Relaxed structures from a DFT study of Cu on Ti's site in TiO2 (I41/amd)

They can include metastable forms, forms that only their symmetry keeps from distorting, and reference structures, such as a clean host or a free molecule. Many lattices were held, and may come from another functional. Learned potentials proposed many of the starting structures, and made any amorphous part.

A supercell with the defect (1 Cu, 108 O and 53 Ti atoms, net moment 3 μB), relaxed in HSE06:
162
Lattice="-3.7775 7.5551 9.5809 -7.5551 3.7775 -9.5809 -13.2214 -1.8888 4.7904" pbc="T T T"
O -15.117 2.838 -6.398
O -11.333 2.833 -6.412
O -7.556 2.832 -6.422
Ti -13.214 2.831 -5.998
Ti -9.432 2.842 -6.028
Ti -5.678 2.834 -6.026
O -13.22 4.72 -5.572
O -9.45 4.723 -5.578
O -16.988 2.841 -4.01
O -13.223 2.831 -4.013
O -9.425 2.833 -4.024
O -5.679 2.833 -4.019
O -9.443 6.605 -4.01
Ti -16.995 4.723 -3.593
Ti -13.22 4.715 -3.596
Ti -9.44 4.708 -3.598
O -15.109 4.726 -3.175
O -11.331 4.703 -3.18
O -7.553 4.725 -3.175
O -17 0.94 -1.619
O -13.218 0.931 -1.61
O -9.44 0.937 -1.616
O -5.662 0.948 -1.613
O -1.872 0.901 -1.596
O -20.776 4.718 -1.615
O -16.992 4.723 -1.611
O -13.218 4.694 -1.619
O -9.443 4.691 -1.621
O -5.668 4.717 -1.615
O -13.202 8.543 -1.596
O -9.463 8.542 -1.597
Ti -15.119 0.946 -1.207
Ti -11.337 0.913 -1.198
Ti -7.555 0.94 -1.197
Ti -3.783 0.946 -1.193
Ti -11.329 4.639 -1.204
Ti -18.87 4.72 -1.192
Ti -15.102 4.72 -1.198
Ti -7.555 4.717 -1.2
Ti -11.334 8.325 -1.19
O -18.879 2.834 -0.783
O -15.108 2.828 -0.781
O -11.33 2.807 -0.781
O -7.551 2.828 -0.776
O -3.757 2.836 -0.781
O -18.886 6.611 -0.775
O -15.083 6.609 -0.785
O -11.33 6.551 -0.806
O -7.576 6.607 -0.783
O -11.334 10.39 -0.824
O -11.332 8.446 0.742
O -15.119 0.947 0.784
O -11.328 0.938 0.786
O -7.561 0.943 0.783
O -3.795 0.953 0.779
O -18.891 4.721 0.78
O -15.124 4.721 0.774
O -11.33 4.704 0.772
O -7.55 4.719 0.777
O -15.128 8.492 0.777
Ti -18.888 2.821 1.19
Ti -15.114 2.824 1.195
Ti -11.331 2.832 1.217
Ti -7.553 2.829 1.198
Ti -3.779 2.835 1.197
Ti -22.673 6.612 1.197
Ti -18.894 6.605 1.199
Ti -15.115 6.605 1.195
Ti -11.332 6.614 1.242
Ti -7.555 6.606 1.195
Ti -15.083 10.388 1.191
Cu -11.333 10.389 1.194
O -17.003 2.829 1.616
O -13.226 2.845 1.616
O -9.441 2.832 1.622
O -5.669 2.837 1.622
O -20.789 6.601 1.626
O -17.007 6.608 1.617
O -13.231 6.599 1.621
O -9.435 6.594 1.624
O -13.247 10.39 1.598
O -11.354 -0.988 3.196
O -7.556 2.831 3.182
O -3.782 2.836 3.182
O -15.114 2.86 3.174
O -11.334 2.858 3.175
O -18.895 6.608 3.178
O -15.118 6.616 3.176
O -11.333 6.62 3.173
O -7.55 6.611 3.18
Ti -9.439 -0.943 3.598
Ti -13.226 -0.768 3.599
Ti -17.006 2.839 3.592
Ti -9.443 2.841 3.598
Ti -5.674 2.829 3.6
Ti -1.907 2.826 3.601
Ti -13.234 2.918 3.591
Ti -20.778 6.613 3.6
Ti -17.008 6.617 3.594
Ti -9.427 6.619 3.601
Ti -5.664 6.613 3.594
Ti -13.242 6.65 3.597
O -9.466 0.948 4.01
O -13.224 1.005 3.99
O -17.005 4.725 4.013
O -13.222 4.748 4.012
O -9.441 4.727 4.018
O -5.668 4.724 4.019
O -20.773 8.5 4.011
O -17.005 8.5 4.01
O -13.23 8.506 4.003
O -9.436 8.499 4.011
O -13.222 -0.891 5.536
O -17.007 2.837 5.568
O -9.435 2.839 5.571
O -5.672 2.829 5.574
O -13.221 2.857 5.569
O -20.765 6.602 5.567
O -17 6.612 5.57
O -13.222 6.623 5.57
O -9.428 6.615 5.574
O -5.648 6.611 5.576
Ti -13.22 0.939 6.035
Ti -16.999 4.725 5.985
Ti -13.214 4.724 6.008
Ti -9.434 4.725 5.993
Ti -5.655 4.725 5.985
Ti -20.805 8.499 5.982
Ti -17.01 8.504 5.992
Ti -13.221 8.508 5.994
Ti -9.439 8.511 5.987
O -15.119 0.963 6.415
O -11.325 0.965 6.414
O -18.886 4.721 6.411
O -15.112 4.728 6.413
O -11.325 4.735 6.413
O -7.544 4.72 6.418
O -3.778 4.67 6.396
O -22.641 8.5 6.392
O -18.881 8.502 6.413
O -15.108 8.504 6.412
O -11.326 8.498 6.41
O -7.546 8.513 6.417
O -16.998 4.719 7.968
O -13.219 4.721 7.969
O -9.438 4.715 7.973
Ti -15.117 4.712 8.384
Ti -11.327 4.724 8.392
Ti -7.555 4.725 8.391
O -15.106 2.834 8.807
O -18.889 6.608 8.808
O -15.104 6.601 8.808
O -11.324 6.609 8.807
O -7.558 6.612 8.8
O -15.133 4.719 10.367
O -11.349 4.72 10.366
Ti -18.877 6.609 10.777
Ti -15.114 6.608 10.789
Ti -11.325 6.61 10.787
O -13.234 6.614 11.212
O -9.457 6.607 11.201
O -17.002 6.662 11.19

A supercell with the defect (1 Cu, 108 O and 53 Ti atoms, net moment 1 μB), relaxed in HSE06:
162
Lattice="-3.7775 7.5551 9.5809 -7.5551 3.7775 -9.5809 -13.2214 -1.8888 4.7904" pbc="T T T"
O -15.118 2.837 -6.398
O -11.335 2.832 -6.409
O -7.556 2.832 -6.426
Ti -13.221 2.831 -5.998
Ti -9.446 2.841 -6.025
Ti -5.665 2.834 -6.024
O -13.22 4.72 -5.573
O -9.453 4.723 -5.578
O -16.988 2.841 -4.01
O -13.224 2.831 -4.013
O -9.423 2.833 -4.024
O -5.681 2.833 -4.019
O -9.44 6.606 -4.01
Ti -16.995 4.722 -3.593
Ti -13.219 4.716 -3.596
Ti -9.44 4.71 -3.598
O -15.109 4.726 -3.176
O -11.33 4.704 -3.181
O -7.553 4.725 -3.175
O -16.998 0.94 -1.617
O -13.217 0.931 -1.61
O -9.439 0.937 -1.616
O -5.662 0.947 -1.612
O -1.873 0.899 -1.597
O -20.776 4.715 -1.614
O -16.993 4.723 -1.611
O -13.218 4.697 -1.619
O -9.443 4.694 -1.621
O -5.668 4.718 -1.614
O -13.202 8.545 -1.596
O -9.462 8.542 -1.598
Ti -15.112 0.947 -1.207
Ti -11.334 0.916 -1.198
Ti -7.555 0.941 -1.197
Ti -3.785 0.947 -1.193
Ti -11.329 4.645 -1.202
Ti -18.871 4.72 -1.193
Ti -15.102 4.72 -1.199
Ti -7.556 4.717 -1.2
Ti -11.335 8.336 -1.192
O -11.334 10.39 -0.858
O -18.877 2.834 -0.783
O -15.106 2.829 -0.782
O -11.331 2.809 -0.783
O -7.551 2.829 -0.777
O -3.758 2.835 -0.782
O -18.886 6.611 -0.776
O -15.083 6.61 -0.786
O -11.331 6.558 -0.803
O -7.576 6.608 -0.784
O -11.332 8.452 0.745
O -15.12 0.947 0.784
O -11.326 0.939 0.785
O -7.561 0.943 0.783
O -3.795 0.953 0.779
O -18.892 4.721 0.78
O -15.123 4.721 0.774
O -11.33 4.705 0.773
O -7.55 4.72 0.777
O -15.128 8.492 0.777
Ti -18.889 2.822 1.19
Ti -15.113 2.826 1.195
Ti -11.332 2.835 1.216
Ti -7.554 2.829 1.198
Ti -3.779 2.835 1.198
Ti -22.673 6.613 1.196
Ti -18.894 6.605 1.199
Ti -15.115 6.605 1.195
Ti -11.333 6.619 1.239
Ti -7.555 6.606 1.195
Ti -15.082 10.388 1.19
Cu -11.333 10.388 1.208
O -17.004 2.829 1.615
O -13.226 2.843 1.616
O -9.441 2.833 1.621
O -5.669 2.837 1.621
O -20.789 6.603 1.625
O -17.008 6.608 1.616
O -13.231 6.599 1.621
O -9.435 6.595 1.624
O -13.249 10.39 1.602
O -11.354 -0.988 3.194
O -7.557 2.831 3.181
O -3.782 2.836 3.182
O -15.114 2.857 3.174
O -11.335 2.856 3.175
O -18.895 6.609 3.178
O -15.119 6.615 3.176
O -11.333 6.622 3.175
O -7.55 6.61 3.18
Ti -9.441 -0.943 3.598
Ti -13.228 -0.78 3.597
Ti -17.006 2.839 3.592
Ti -9.444 2.84 3.597
Ti -5.674 2.829 3.599
Ti -1.906 2.826 3.6
Ti -13.233 2.911 3.593
Ti -20.778 6.613 3.599
Ti -17.007 6.616 3.594
Ti -13.24 6.647 3.597
Ti -9.429 6.618 3.6
Ti -5.664 6.613 3.592
O -9.466 0.948 4.009
O -13.226 0.998 3.993
O -17.005 4.725 4.012
O -13.223 4.745 4.011
O -9.441 4.726 4.017
O -5.668 4.724 4.018
O -20.774 8.5 4.011
O -17.006 8.5 4.009
O -13.232 8.505 4.003
O -9.434 8.499 4.01
O -13.222 -0.896 5.539
O -17.007 2.836 5.568
O -9.436 2.838 5.572
O -5.674 2.829 5.574
O -13.221 2.855 5.569
O -20.765 6.603 5.567
O -17 6.612 5.57
O -13.221 6.621 5.57
O -9.43 6.614 5.574
O -5.647 6.612 5.576
Ti -13.22 0.933 6.031
Ti -16.998 4.724 5.985
Ti -13.214 4.721 6.006
Ti -9.435 4.724 5.992
Ti -5.655 4.725 5.984
Ti -20.805 8.499 5.982
Ti -17.009 8.503 5.991
Ti -13.221 8.506 5.992
Ti -9.44 8.51 5.986
O -15.119 0.963 6.414
O -11.325 0.963 6.413
O -18.886 4.721 6.41
O -15.112 4.728 6.411
O -11.325 4.733 6.413
O -7.544 4.72 6.417
O -3.779 4.665 6.394
O -22.64 8.5 6.395
O -18.881 8.502 6.413
O -15.107 8.504 6.41
O -11.326 8.498 6.409
O -7.546 8.513 6.415
O -16.998 4.719 7.968
O -13.219 4.72 7.969
O -9.438 4.716 7.973
Ti -15.117 4.713 8.383
Ti -11.328 4.723 8.391
Ti -7.557 4.724 8.391
O -15.107 2.834 8.806
O -18.888 6.609 8.807
O -15.103 6.601 8.807
O -11.325 6.609 8.806
O -7.559 6.612 8.8
O -15.135 4.719 10.366
O -11.348 4.72 10.366
Ti -18.878 6.61 10.775
Ti -15.114 6.61 10.786
Ti -11.325 6.61 10.785
O -13.234 6.613 11.211
O -9.457 6.608 11.201
O -17.002 6.667 11.188
